Relaxed structures: P63/mmc Tl(0001) on P63/mmc Tm(0001)

1 cell of Tl(0001) on 1 of Tm(0001), with [1-210] along [11-20]; the film is strained by +1.4% and +1.4% in the plane and −1.3% along its normal. The learned potential PET-MAD placed the film on the substrate, for up to three pairs of terminations. DFT then relaxed up to 6 Å on each side of the interface, with the rest of the substrate held and the rest of the film rigid, and the same atoms of each slab alone.

The interface (Tl5Tm5), relaxed in r2SCAN+rVV10:
10
Lattice="3.5479 0 0 -1.7739 3.0725 0 0 0 38.4" pbc="T T F"
Tm 1.775 1.011 6.772
Tm 0 2.046 9.558
Tm 1.774 1.024 12.457
Tm 0.006 2.046 15.239
Tm 1.795 1.02 18.007
Tl 0.031 2.052 20.547
Tl 1.827 1.073 23.157
Tl 0.319 2.144 25.924
Tl 2.095 1.117 28.636
Tl 0.319 2.142 31.412

The strained slab of P63/mmc Tl(0001) alone (Tl5), relaxed in r2SCAN+rVV10:
5
Lattice="3.5479 0 0 -1.7739 3.0725 0 0 0 24" pbc="T T F"
Tl 0.29 2.215 6.658
Tl 2.034 1.21 9.369
Tl 0.35 2.182 11.999
Tl 2.127 1.156 14.711
Tl 0.351 2.18 17.488
